Relaxed point defects in Cu2CdSiTe2S2 (C2)

Each is one defect in a periodic cell, named by the atoms that it adds and removes. Nearby atoms may have rearranged, and its site needn't be the most stable one. Unless it was free, the lattice is the bulk crystal's, which may come from another functional.

Cd in place of one Te atom (Cd7Cu12S12Si6Te11, charge -4), loosely relaxed in r2SCAN:
48
Lattice="-3.6379 8.705 -5.1908 3.6379 8.705 5.1908 5.0065 0 -10.4508" pbc="T T T"
S 1.788 7.039 -13.816
S 3.41 10.143 -12.423
Cu 2.656 5.843 -12.072
Cu 2.044 11.81 -11.769
Cd 1.086 9.525 -11.015
Te 2.698 7.282 -9.827
Te 2.919 12.865 -9.634
Cu 1.068 8.776 -8.565
S 5.557 10.248 -8.473
S 5.64 4.424 -8.364
S -0.64 7.282 -8.305
Si 3.763 5.596 -8.08
Si 3.795 11.34 -7.823
Si 3.82 17.016 -7.832
S 1.98 4.556 -7.319
S 2.016 10.26 -7.18
Cu 6.281 8.778 -6.871
Cu 0.213 5.888 -6.677
Cu 0.19 11.697 -6.724
Te 4.542 7.034 -6.057
Te -1.535 9.89 -5.943
Te 4.61 12.828 -5.94
Cd 3.143 2.978 -5.497
Cd 2.443 14.563 -5.28
Cd 2.684 8.863 -5.061
Te 6.73 9.88 -4.588
Te 0.463 7.158 -4.412
Te 0.551 12.707 -4.378
Cu 4.698 5.821 -3.723
Cu 5.116 11.692 -3.658
Cu -1.601 8.63 -3.628
S 2.976 4.429 -3.12
S 3.446 10.272 -3.092
Si 1.255 17.179 -2.661
Si 1.263 5.588 -2.583
Si 1.374 10.872 -2.495
S 5.56 7.243 -2.191
S -0.521 4.459 -2.061
Cu 3.902 8.699 -1.497
Te 2.123 12.757 -0.771
Te 1.986 7.116 -0.678
Cd -0.163 8.991 -0.286
Cd -0.012 14.41 -0.301
Cd 0.108 2.999 0.039
Te 4.335 10.044 0.676
Cu 2.427 5.763 1.503
Cu 2.428 11.618 1.525
S 3.072 7.385 3.005

Cd in place of one Te atom (Cd7Cu12S12Si6Te11, charge +1, atomic moments summing to 0.6 μB), loosely relaxed in r2SCAN:
48
Lattice="-3.6379 8.705 -5.1908 3.6379 8.705 5.1908 5.0065 0 -10.4508" pbc="T T T"
S 1.958 7.24 -13.623
Cu 2.679 5.736 -12.079
Cu 2.84 11.775 -12.072
Cd 0.97 9.881 -10.983
Te 2.933 7.03 -9.806
Te 2.921 12.757 -9.734
Cu 1.266 8.549 -8.569
S 5.493 4.417 -8.411
S -0.585 7.268 -8.365
S 5.602 10.195 -8.381
Si 3.806 11.287 -7.861
Si 3.721 5.554 -7.847
Si 3.849 17.094 -7.833
S 1.985 4.374 -7.328
S 1.986 10.23 -7.29
Cu 0.214 5.761 -6.806
Cu 6.358 8.694 -6.826
Cu 0.192 11.601 -6.76
Te 4.57 7.009 -5.978
Te 4.556 12.773 -5.983
Te -1.565 9.894 -5.944
Cd 2.496 14.556 -5.298
Cd 2.531 8.781 -5.192
Cd 2.636 3.074 -5.148
Te 0.485 6.984 -4.51
Te 6.634 9.874 -4.517
Te 0.458 12.8 -4.487
Cu 4.837 5.808 -3.687
Cu -1.304 8.664 -3.667
Cu 4.852 11.562 -3.697
S 3.077 4.462 -3.06
S 3.051 10.206 -3.119
Si 1.255 5.538 -2.592
Si 1.25 11.311 -2.616
Si 1.277 17.125 -2.635
S 5.642 7.299 -2.161
S -0.521 4.392 -2.114
S -0.589 10.196 -2.105
Cu 3.864 8.671 -1.602
Te 2.066 7.021 -0.713
Te 2.053 12.799 -0.745
Cd -0.011 2.935 -0.054
Cd -0.021 14.567 -0.07
Cd 0.037 8.79 -0.012
Te 4.219 9.927 0.642
Cu 2.385 11.569 1.508
Cu 2.304 5.753 1.552
S 3.11 7.32 3.044

Cd in place of one Te atom (Cd7Cu12S12Si6Te11, charge -1, atomic moments summing to 0.5 μB), loosely relaxed in r2SCAN:
48
Lattice="-3.6379 8.705 -5.1908 3.6379 8.705 5.1908 5.0065 0 -10.4508" pbc="T T T"
S 1.905 7.211 -13.738
Cu 2.644 5.877 -12.047
Cu 2.925 11.76 -12.045
Cd 1.098 9.777 -11
Cd 4.936 2.969 -10.497
Cd 4.962 8.844 -10.451
Te 2.788 7.245 -9.824
Te 2.886 12.79 -9.725
Cu 1.131 8.744 -8.579
S 5.51 4.334 -8.375
S 5.55 10.247 -8.37
S -0.633 7.323 -8.337
Si 3.663 5.491 -7.924
Si 3.768 11.352 -7.826
Si 3.879 17.163 -7.847
S 1.939 4.355 -7.266
S 1.985 10.28 -7.191
Cu 0.204 5.793 -6.812
Cu 6.287 8.697 -6.845
Cu 0.159 11.643 -6.746
Te 4.537 6.966 -6.027
Te 4.558 12.855 -5.96
Te -1.615 9.927 -5.949
Cd 2.494 14.667 -5.326
Cd 2.583 8.77 -5.174
Cd 2.884 2.858 -5.126
Te 6.574 9.885 -4.573
Te 0.476 7.019 -4.511
Te 0.483 12.851 -4.484
Cu 4.767 5.835 -3.686
Cu -1.364 8.653 -3.692
Cu 4.847 11.609 -3.679
S 3.012 4.474 -3.06
S 3.066 10.219 -3.102
Si 1.231 5.567 -2.588
Si 1.271 11.328 -2.63
Si 1.206 17.149 -2.643
S 5.612 7.352 -2.204
S -0.556 10.191 -2.158
S -0.574 4.467 -2.096
Cu 3.831 8.683 -1.545
Te 2.005 7.043 -0.687
Te 2.041 12.813 -0.746
Cd -0.07 14.526 -0.117
Te 4.151 9.971 0.687
Cu 2.346 11.618 1.547
Cu 2.259 5.723 1.562
S 3.056 7.322 3.042

Cd in place of one Te atom (Cd7Cu12S12Si6Te11, charge -3, atomic moments summing to 0.5 μB), loosely relaxed in r2SCAN:
48
Lattice="-3.6379 8.705 -5.1908 3.6379 8.705 5.1908 5.0065 0 -10.4508" pbc="T T T"
S 1.768 6.958 -13.749
S 3.178 10.068 -12.474
Cu 2.68 5.809 -11.983
Cu 1.92 11.835 -11.836
Cd 1.004 9.524 -11.001
Te 3.046 7.282 -9.839
Te 2.938 12.814 -9.712
Cu 1.231 8.589 -8.591
S 5.577 10.248 -8.495
S 5.47 4.528 -8.396
S -0.624 7.283 -8.394
Si 3.7 5.722 -7.98
Si 3.815 11.334 -7.86
Si 3.786 16.907 -7.778
S 1.965 4.621 -7.376
S 2.013 10.246 -7.245
Cu 6.31 8.792 -6.872
Cu 0.281 6.037 -6.711
Cu 0.19 11.628 -6.68
Te 4.538 7.085 -6.005
Te -1.57 9.838 -5.941
Te 4.58 12.808 -5.938
Cd 3.088 3.008 -5.459
Cd 2.353 14.446 -5.262
Cd 2.63 8.922 -5.08
Te 6.723 9.836 -4.518
Te 0.483 7.187 -4.374
Te 0.451 12.614 -4.256
Cu 4.718 5.733 -3.754
Cu -1.664 8.561 -3.665
Cu 5.108 11.685 -3.671
S 2.994 4.383 -3.084
S 3.407 10.285 -3.072
Si 1.265 17.168 -2.699
Si 1.285 5.57 -2.566
Si 1.494 11.047 -2.314
S 5.52 7.148 -2.188
S -0.506 4.445 -2.045
Cu 3.914 8.667 -1.524
Te 2 7.097 -0.684
Te 2.249 12.917 -0.698
Cd 0.143 9.367 -0.623
Cd -0.015 14.43 -0.286
Cd 0.07 2.96 0.036
Te 4.311 10.033 0.649
Cu 2.356 5.772 1.519
Cu 2.434 11.62 1.552
S 3.083 7.378 3.003

Cd in place of one Si atom (Cd7Cu12S12Si5Te12, charge -2), loosely relaxed in r2SCAN:
48
Lattice="-3.6379 8.705 -5.1908 3.6379 8.705 5.1908 5.0065 0 -10.4508" pbc="T T T"
S 1.865 7.338 -13.613
Cu 2.688 5.817 -12.098
Cu 2.777 11.512 -11.989
Te 0.831 10.027 -11.175
Cd 4.831 14.627 -10.474
Cd 4.978 8.761 -10.442
Te 2.886 7.112 -9.912
Te 2.895 12.77 -9.69
Cu 1.161 8.749 -8.958
S 5.908 4.309 -8.377
S -0.589 7.362 -8.299
S 5.551 10.186 -8.347
Cd 3.755 5.463 -7.837
Si 3.755 11.291 -7.838
Si 3.754 17.187 -7.839
S 1.602 4.307 -7.3
S 1.958 10.186 -7.33
Cu 0.003 5.801 -6.754
Cu 0.206 11.603 -6.783
Cu 6.347 8.749 -6.719
Te 4.616 12.769 -5.986
Te -1.575 9.923 -5.933
Te 4.622 7.112 -5.767
Cd 2.374 3.088 -5.299
Cd 2.532 8.759 -5.236
Cd 2.678 14.625 -5.203
Te 0.446 6.994 -4.499
Te 6.683 10.029 -4.503
Te 0.628 12.815 -4.531
Cu -1.326 8.676 -3.67
Cu 4.734 11.511 -3.689
Cu 4.821 5.818 -3.58
S 3.031 4.398 -3.13
S 2.999 10.148 -3.107
Si 1.252 5.52 -2.613
Si 1.25 11.3 -2.613
Si 1.251 17.159 -2.613
S -0.527 4.398 -2.094
S 5.644 7.336 -2.063
S -0.498 10.146 -2.123
Cu 3.832 8.679 -1.562
Te 2.061 6.997 -0.729
Te 1.875 12.816 -0.694
Cd 0.13 3.088 0.074
Te 4.078 9.921 0.705
Cu 2.5 5.801 1.524
Cu 2.298 11.603 1.559
S 3.091 7.361 3.071

Cd in place of one Si atom (Cd7Cu12S12Si5Te12, charge -1, atomic moments summing to 0.8 μB), loosely relaxed in r2SCAN:
48
Lattice="-3.6379 8.705 -5.1908 3.6379 8.705 5.1908 5.0065 0 -10.4508" pbc="T T T"
S 1.876 7.324 -13.622
Cu 2.68 5.808 -12.096
Cu 2.767 11.514 -12.006
Te 0.848 10.004 -11.197
Cd 4.84 14.615 -10.482
Te 2.869 7.143 -9.932
Te 2.891 12.759 -9.702
Cu 1.155 8.767 -8.945
S 5.873 4.314 -8.38
S 5.547 10.186 -8.36
S -0.591 7.363 -8.297
Cd 3.755 5.536 -7.838
Si 3.755 11.298 -7.839
Si 3.755 17.142 -7.838
S 1.636 4.314 -7.298
S 1.962 10.185 -7.318
Cu 0.034 5.792 -6.761
Cu 0.215 11.601 -6.785
Cu 6.355 8.768 -6.733
Te 4.618 12.758 -5.975
Te -1.574 9.925 -5.932
Te 4.642 7.143 -5.746
Cd 2.378 3.074 -5.288
Cd 2.509 8.762 -5.205
Cd 2.67 14.615 -5.194
Te 0.441 6.983 -4.498
Te 6.662 10.003 -4.48
Te 0.61 12.822 -4.529
Cu -1.323 8.675 -3.673
Cu 4.743 11.514 -3.673
Cu 4.829 5.808 -3.581
S 3.039 4.399 -3.135
S 3.002 10.158 -3.098
Si 1.252 5.514 -2.613
Si 1.251 11.311 -2.613
Si 1.251 17.168 -2.614
S -0.535 4.399 -2.091
S 5.635 7.324 -2.054
S -0.499 10.156 -2.131
Cu 3.828 8.677 -1.557
Te 2.063 6.986 -0.73
Te 1.895 12.822 -0.697
Cd -0.006 8.763 -0.022
Cd 0.124 3.074 0.061
Te 4.077 9.926 0.704
Cu 2.469 5.792 1.533
Cu 2.288 11.601 1.559
S 3.094 7.362 3.071

Si in place of one S atom (Cd6Cu12S11Si7Te12, charge -2), loosely relaxed in r2SCAN:
48
Lattice="-3.6379 8.705 -5.1908 3.6379 8.705 5.1908 5.0065 0 -10.4508" pbc="T T T"
S 1.882 7.293 -13.562
Cu 2.731 5.833 -11.998
Cu 2.729 11.454 -12.013
Te 0.875 9.879 -11.123
Cd 4.904 14.607 -10.491
Cd 5.034 8.721 -10.39
Cd 5.027 3.2 -10.264
Te 2.941 12.731 -9.755
Te 2.951 7.018 -9.69
Cu 1.179 8.69 -8.842
S -0.614 7.324 -8.322
S 5.543 10.222 -8.337
Si 5.797 4.409 -8.238
Si 3.821 5.42 -7.852
Si 3.749 11.348 -7.814
Si 3.735 17.116 -7.838
S 1.876 4.471 -7.313
S 1.943 10.239 -7.31
Cu 0.099 5.814 -6.771
Cu 6.3 8.698 -6.791
Cu 0.159 11.616 -6.76
Te 4.479 7.056 -5.959
Te -1.649 9.967 -5.916
Te 4.616 12.81 -5.944
Cd 2.494 3.03 -5.306
Cd 2.498 8.827 -5.208
Cd 2.552 14.573 -5.217
Te 0.423 7.031 -4.512
Te 6.628 9.896 -4.52
Te 0.495 12.838 -4.494
Cu 4.834 5.789 -3.745
Cu -1.368 8.705 -3.66
Cu 4.882 11.6 -3.645
S 3.039 4.402 -3.16
S 3.06 10.26 -3.135
Si 1.238 5.514 -2.65
Si 1.236 11.313 -2.625
Si 1.27 17.184 -2.593
S -0.543 4.412 -2.156
S 5.603 7.261 -2.134
S -0.475 10.112 -2.075
Cu 3.842 8.697 -1.645
Te 2.089 7.011 -0.793
Te 1.975 12.816 -0.735
Te 4.109 9.911 0.663
Cu 2.324 5.927 1.537
Cu 2.314 11.583 1.52
S 3.118 7.384 3.082

Si in place of one S atom (Cd6Cu12S11Si7Te12, charge -1, atomic moments summing to 0.6 μB), loosely relaxed in r2SCAN:
48
Lattice="-3.6379 8.705 -5.1908 3.6379 8.705 5.1908 5.0065 0 -10.4508" pbc="T T T"
S 1.883 7.31 -13.546
Cu 2.714 5.818 -12.006
Cu 2.81 11.497 -11.994
Te 0.888 9.949 -11.183
Cd 4.945 14.616 -10.464
Cd 5.019 8.75 -10.404
Cd 5 3.107 -10.311
Te 2.94 7.028 -9.719
Te 2.955 12.785 -9.728
Cu 1.193 8.728 -8.889
S 5.546 10.227 -8.353
Si 5.721 4.389 -8.298
S -0.594 7.349 -8.337
Si 3.724 17.131 -7.858
Si 3.756 5.477 -7.846
Si 3.75 11.336 -7.825
S 1.867 4.458 -7.332
S 1.948 10.235 -7.322
Cu 0.119 5.837 -6.782
Cu 6.286 8.682 -6.817
Cu 0.162 11.607 -6.775
Te 4.469 7.056 -5.957
Te 4.595 12.807 -5.959
Te -1.632 9.954 -5.928
Cd 2.464 3.05 -5.279
Cd 2.478 8.831 -5.207
Cd 2.564 14.599 -5.224
Te 0.432 7.021 -4.486
Te 6.592 9.882 -4.548
Te 0.545 12.802 -4.507
Cu 4.818 5.807 -3.72
Cu -1.364 8.697 -3.672
Cu 4.855 11.594 -3.67
S 3.039 4.413 -3.141
S 3.072 10.221 -3.112
Si 1.231 5.506 -2.62
Si 1.276 11.314 -2.613
Si 1.272 17.177 -2.604
S -0.551 4.404 -2.129
S 5.592 7.287 -2.122
S -0.463 10.129 -2.105
Cu 3.807 8.669 -1.584
Te 2.045 6.962 -0.705
Te 1.998 12.83 -0.733
Te 4.101 9.919 0.678
Cu 2.318 11.599 1.529
Cu 2.441 5.795 1.606
S 3.122 7.371 3.099

Si in place of one Te atom (Cd6Cu12S12Si7Te11, charge -2), loosely relaxed in r2SCAN:
48
Lattice="-3.6379 8.705 -5.1908 3.6379 8.705 5.1908 5.0065 0 -10.4508" pbc="T T T"
S 1.902 7.322 -13.558
Si 0.203 8.555 -12.828
Cu 2.699 5.858 -11.979
Cu 2.45 11.429 -12.013
Si 1.087 9.824 -11.146
Cd 4.905 8.835 -10.479
Cd 4.965 2.993 -10.435
Cd 4.969 14.61 -10.404
Te 2.934 12.791 -9.752
Te 2.881 7.078 -9.685
Cu 1.039 8.873 -9.07
S 5.575 4.395 -8.352
S 5.524 10.227 -8.355
S -0.611 7.349 -8.314
Si 3.741 5.493 -7.888
Si 3.731 11.352 -7.839
S 1.97 4.406 -7.282
S 1.954 10.214 -7.339
Cu 0.201 5.812 -6.783
Cu 6.302 8.71 -6.795
Cu 0.182 11.613 -6.788
Te 4.536 6.997 -5.989
Te 4.55 12.838 -5.953
Te -1.61 9.925 -5.932
Cd 2.864 2.697 -5.343
Cd 2.512 14.678 -5.265
Cd 2.537 8.821 -5.242
Te 0.477 7.037 -4.496
Te 6.629 9.893 -4.497
Te 0.492 12.841 -4.51
Cu 4.824 5.805 -3.677
Cu 4.885 11.616 -3.665
Cu -1.333 8.709 -3.636
S 3.031 4.397 -3.167
S 3.082 10.237 -3.137
Si 1.274 5.515 -2.628
Si 1.27 11.327 -2.628
Si 1.22 17.143 -2.628
S 5.613 7.34 -2.157
S -0.544 4.436 -2.096
S -0.55 10.264 -2.129
Cu 3.84 8.709 -1.579
Te 2.005 7.047 -0.737
Te 2.035 12.836 -0.74
Te 4.108 9.95 0.703
Cu 2.32 5.807 1.539
Cu 2.312 11.609 1.55
S 3.083 7.315 3.107

Si in place of one Te atom (Cd6Cu12S12Si7Te11, charge -1, atomic moments summing to 0.6 μB), loosely relaxed in r2SCAN:
48
Lattice="-3.6379 8.705 -5.1908 3.6379 8.705 5.1908 5.0065 0 -10.4508" pbc="T T T"
S 1.909 7.319 -13.563
Si 0.188 8.525 -12.878
Cu 2.698 5.839 -12
Cu 2.553 11.431 -11.969
Si 1.079 9.847 -11.192
Cd 4.984 3.007 -10.452
Cd 4.96 8.827 -10.474
Cd 4.98 14.61 -10.426
Te 2.894 7.074 -9.721
Te 2.935 12.809 -9.749
Cu 1.087 8.879 -9.059
S 5.527 10.225 -8.353
S 5.528 4.384 -8.319
S -0.599 7.361 -8.347
Si 3.717 5.514 -7.836
Si 3.739 11.354 -7.849
S 1.977 4.378 -7.256
S 1.951 10.231 -7.345
Cu 0.211 5.807 -6.809
Cu 6.317 8.712 -6.795
Cu 0.172 11.616 -6.781
Te 4.539 7.019 -5.969
Te 4.545 12.836 -5.962
Te -1.614 9.921 -5.934
Cd 2.494 14.653 -5.272
Cd 2.812 2.652 -5.221
Cd 2.515 8.822 -5.236
Te 0.463 7.035 -4.504
Te 6.639 9.911 -4.492
Te 0.464 12.849 -4.507
Cu 4.81 5.807 -3.667
Cu 4.884 11.627 -3.67
Cu -1.336 8.711 -3.635
S 3.031 4.398 -3.161
S 3.085 10.242 -3.144
Si 1.268 5.521 -2.638
Si 1.286 11.344 -2.641
Si 1.219 17.14 -2.632
S 5.606 7.348 -2.154
S -0.543 4.439 -2.1
S -0.503 10.244 -2.127
Cu 3.828 8.713 -1.58
Te 2.041 12.843 -0.751
Te 2.017 7.026 -0.743
Te 4.064 9.949 0.708
Cu 2.271 5.792 1.545
Cu 2.289 11.635 1.551
S 3.081 7.307 3.093

Si in place of one Cu atom (Cd6Cu11S12Si7Te12, charge +3), loosely relaxed in r2SCAN:
48
Lattice="-3.6379 8.705 -5.1908 3.6379 8.705 5.1908 5.0065 0 -10.4508" pbc="T T T"
S 2.061 7.375 -13.557
Cu 2.743 5.817 -11.998
Cu 2.643 11.534 -12.034
Te 0.899 9.914 -11.111
Cd 4.902 3.102 -10.361
Cd 4.992 8.693 -10.33
Te 2.963 12.821 -9.775
Te 2.898 6.998 -9.694
Cu 1.162 8.702 -8.833
S 5.53 10.212 -8.36
S 5.542 4.45 -8.315
S -0.59 7.298 -8.298
Si 3.751 11.352 -7.878
Si 3.718 5.53 -7.814
Si 3.727 17.248 -7.837
S 1.93 10.274 -7.362
S 1.925 4.411 -7.3
Cu 0.097 5.729 -6.815
Cu 6.271 8.694 -6.82
Cu 0.249 11.711 -6.739
Te 4.566 12.846 -6.014
Te 4.518 7.005 -5.936
Te -1.624 9.966 -5.93
Cd 2.614 8.927 -5.321
Cd 2.484 3.003 -5.224
Cd 2.542 14.602 -5.234
Te 6.575 9.934 -4.567
Te 0.512 7.019 -4.526
Te 0.441 12.863 -4.463
Si -1.257 8.661 -3.762
Cu 4.827 5.791 -3.674
Cu 4.828 11.652 -3.709
S 3.03 4.436 -3.124
S 3.102 10.191 -3.147
Si 1.326 11.312 -2.704
Si 1.226 17.038 -2.633
Si 1.263 5.502 -2.504
S 5.672 7.304 -2.162
S -0.605 10.112 -2.184
S -0.54 4.404 -2.094
Cu 3.922 8.699 -1.585
Te 2.09 7.054 -0.722
Te 2.028 12.703 -0.715
Cd 0.012 14.521 -0.075
Te 4.115 9.898 0.751
Cu 2.285 5.843 1.572
Cu 2.322 11.557 1.6
S 3.061 7.317 3.139

Si in place of one Cu atom (Cd6Cu11S12Si7Te12, charge +2, atomic moments summing to 0.6 μB), loosely relaxed in r2SCAN:
48
Lattice="-3.6379 8.705 -5.1908 3.6379 8.705 5.1908 5.0065 0 -10.4508" pbc="T T T"
S 1.812 7.118 -13.61
Cu 2.684 5.771 -11.982
Cu 2.7 11.567 -12.041
Te 0.952 9.865 -11.198
Cd 4.976 3.042 -10.383
Cd 5.008 8.774 -10.382
Te 2.945 7.015 -9.726
Te 2.887 12.782 -9.739
Cu 1.189 8.711 -8.871
S 5.546 10.229 -8.351
S 5.554 4.443 -8.327
S -0.575 7.32 -8.326
Si 3.751 11.34 -7.853
Si 3.712 17.11 -7.861
Si 3.749 5.547 -7.834
S 1.974 4.418 -7.305
S 1.941 10.241 -7.347
Cu 0.204 5.806 -6.821
Cu 6.278 8.704 -6.806
Cu 0.25 11.7 -6.779
Te 4.539 12.806 -5.958
Te 4.509 7.025 -5.942
Te -1.577 9.932 -5.932
Cd 2.545 2.965 -5.25
Cd 2.563 8.915 -5.252
Cd 2.529 14.611 -5.247
Te 0.458 7.066 -4.494
Te 6.624 9.91 -4.546
Te 0.469 12.861 -4.478
Cu 4.78 5.795 -3.677
Cu 4.881 11.622 -3.676
Si -1.41 8.656 -3.611
S 2.987 4.434 -3.139
S 3.113 10.236 -3.126
Si 1.374 11.397 -2.632
Si 1.242 17.071 -2.639
Si 1.224 5.527 -2.531
S -0.554 4.404 -2.073
S 5.582 7.3 -2.145
S -0.435 10.283 -2.072
Cu 3.859 8.72 -1.578
Te 2.065 7.044 -0.721
Te 2.122 12.826 -0.702
Cd -0.078 14.448 -0.17
Te 4.118 9.92 0.729
Cu 2.298 5.823 1.554
Cu 2.325 11.59 1.578
S 3.062 7.336 3.093

Si in place of one Cd atom (Cd5Cu12S12Si7Te12, charge +2), relaxed in r2SCAN:
48
Lattice="-3.6379 8.705 -5.1908 3.6379 8.705 5.1908 5.0065 0 -10.4508" pbc="T T T"
S 1.958 7.283 -13.56
Cu 2.698 11.594 -12.12
Cu 2.687 5.731 -11.972
Te 0.923 9.948 -11.176
Te 2.915 7.051 -9.758
Te 2.93 12.791 -9.776
Cu 1.131 8.74 -8.875
S 5.52 4.272 -8.606
S 5.512 10.218 -8.35
S -0.626 7.39 -8.223
Si 3.689 5.511 -7.946
Si 3.702 11.316 -7.864
Si 3.845 17.142 -7.852
S 1.933 4.413 -7.36
S 1.916 10.202 -7.303
Cu 0.169 5.805 -6.759
Cu 6.313 8.71 -6.805
Cu 0.174 11.613 -6.711
Te 4.576 6.939 -6.031
Te 4.478 12.842 -6.003
Te -1.721 10.055 -5.826
Cd 2.509 3.03 -5.232
Cd 2.507 8.739 -5.231
Cd 2.507 14.72 -5.231
Te 6.738 10.06 -4.632
Te 0.539 12.843 -4.461
Te 0.437 6.941 -4.428
Cu 4.837 11.615 -3.752
Cu 4.846 5.806 -3.697
Cu -1.298 8.709 -3.647
S 3.099 10.199 -3.156
S 3.081 4.414 -3.104
Si 1.316 11.318 -2.599
Si 1.166 17.139 -2.611
Si 1.327 5.513 -2.517
S 5.638 7.394 -2.234
S -0.49 10.218 -2.108
S -0.5 4.272 -1.857
Cu 3.877 8.742 -1.577
Te 2.092 7.054 -0.704
Te 2.082 12.794 -0.686
Si 0 3.015 -0.005
Cd 0.004 8.81 -0.003
Cd 0.004 14.549 -0.005
Te 4.095 9.954 0.716
Cu 2.328 5.732 1.504
Cu 2.321 11.598 1.653
S 3.053 7.281 3.1

Cd in place of one Cu atom (Cd13Cu23S24Si12Te24, charge +1), loosely relaxed in r2SCAN:
96
Lattice="-12.2823 5.8034 0.0691 1.1347 -8.705 10.4162 7.2759 5.8034 10.3817" pbc="T T T"
Te -2.071 1.214 0.73
Te -8.022 4.025 0.664
Cu -3.842 2.895 1.607
Cd -9.964 5.793 1.586
S -5.6 1.499 2.145
S -11.908 4.254 2.193
Si -1.322 -0.275 2.628
Si -7.379 2.611 2.67
Cu -4.838 0.002 3.705
Cu -10.977 2.837 3.763
Te -0.442 1.193 4.488
Te -6.569 4.12 4.525
Cd -2.509 -2.819 5.241
Cd -2.48 2.999 5.217
Cd -8.63 0.102 5.268
Cd -8.597 5.85 5.376
Te 1.578 -1.684 5.926
Te 1.575 4.129 5.938
Te -4.539 1.234 5.956
Te -4.566 7.027 5.952
Cu -0.197 -0.001 6.797
Cu -6.3 2.908 6.823
Cu -0.21 5.8 6.788
Cu -6.339 8.705 6.823
S -1.966 -1.379 7.321
S -8.094 1.548 7.339
S -1.972 4.415 7.319
S -8.102 7.34 7.395
Si -3.746 -0.255 7.831
Si 2.373 2.64 7.816
Si -3.758 5.533 7.825
Si -9.898 2.635 7.868
S 0.584 -4.275 8.3
S -5.535 -1.379 8.342
S 0.588 1.518 8.324
S -5.551 4.434 8.354
Cu -1.179 -2.887 8.859
Cu -7.245 0.058 8.864
Cu -1.18 2.911 8.866
Cu -7.324 5.805 8.916
Te -9.146 -1.552 9.588
Te -2.918 -4.608 9.719
Te 3.19 -1.696 9.684
Te -2.949 1.219 9.72
Te 3.19 4.116 9.696
Te -2.953 7.003 9.715
Cd 1.064 -5.642 10.426
Cd -4.897 -2.747 10.431
Cd 1.148 0.097 10.417
Cd -5.005 3 10.437
Cd 1.141 5.886 10.419
Cd -5.068 8.708 10.354
Te -0.907 -1.686 11.14
Te 5.181 1.199 11.13
Te -0.922 4.127 11.147
Te -7.062 1.225 11.182
Cu 3.439 -2.898 11.983
Cu -2.652 0.004 12.002
Cu 3.428 2.901 11.987
Cu -2.699 5.798 12.019
S 1.667 -4.275 12.521
S 1.662 1.52 12.517
S -4.478 4.425 12.533
S -4.438 -1.363 12.555
Si -0.125 -3.16 13.036
Si -0.12 2.641 13.025
Si -6.196 -0.213 13.074
Si -6.273 5.519 13.064
S -1.907 -4.287 13.544
S 4.216 -1.387 13.518
S -1.906 1.527 13.542
S 4.187 4.412 13.533
S -1.908 7.323 13.543
S -7.976 -1.274 13.757
Cu 2.429 -5.772 14.079
Cu -3.666 -2.892 14.085
Cu 2.453 0.012 14.059
Cu -3.663 2.924 14.064
Te 0.692 -1.688 14.916
Te 6.792 1.18 14.895
Te 0.675 4.109 14.922
Te -5.425 1.255 14.964
Cd 4.766 -2.809 15.604
Cd -1.366 0.081 15.614
Te 2.706 1.22 16.344
Te -3.43 4.14 16.341
Cu 7.072 -0.013 17.183
Cu 0.934 2.897 17.21
S 5.303 -1.389 17.702
S -0.846 1.515 17.721
Si 3.519 -0.27 18.216
Si -2.642 2.623 18.195
S 1.743 -1.405 18.73
S -4.428 1.537 18.757
Cu 6.08 -2.893 19.244
Cu -0.064 -0.064 19.18
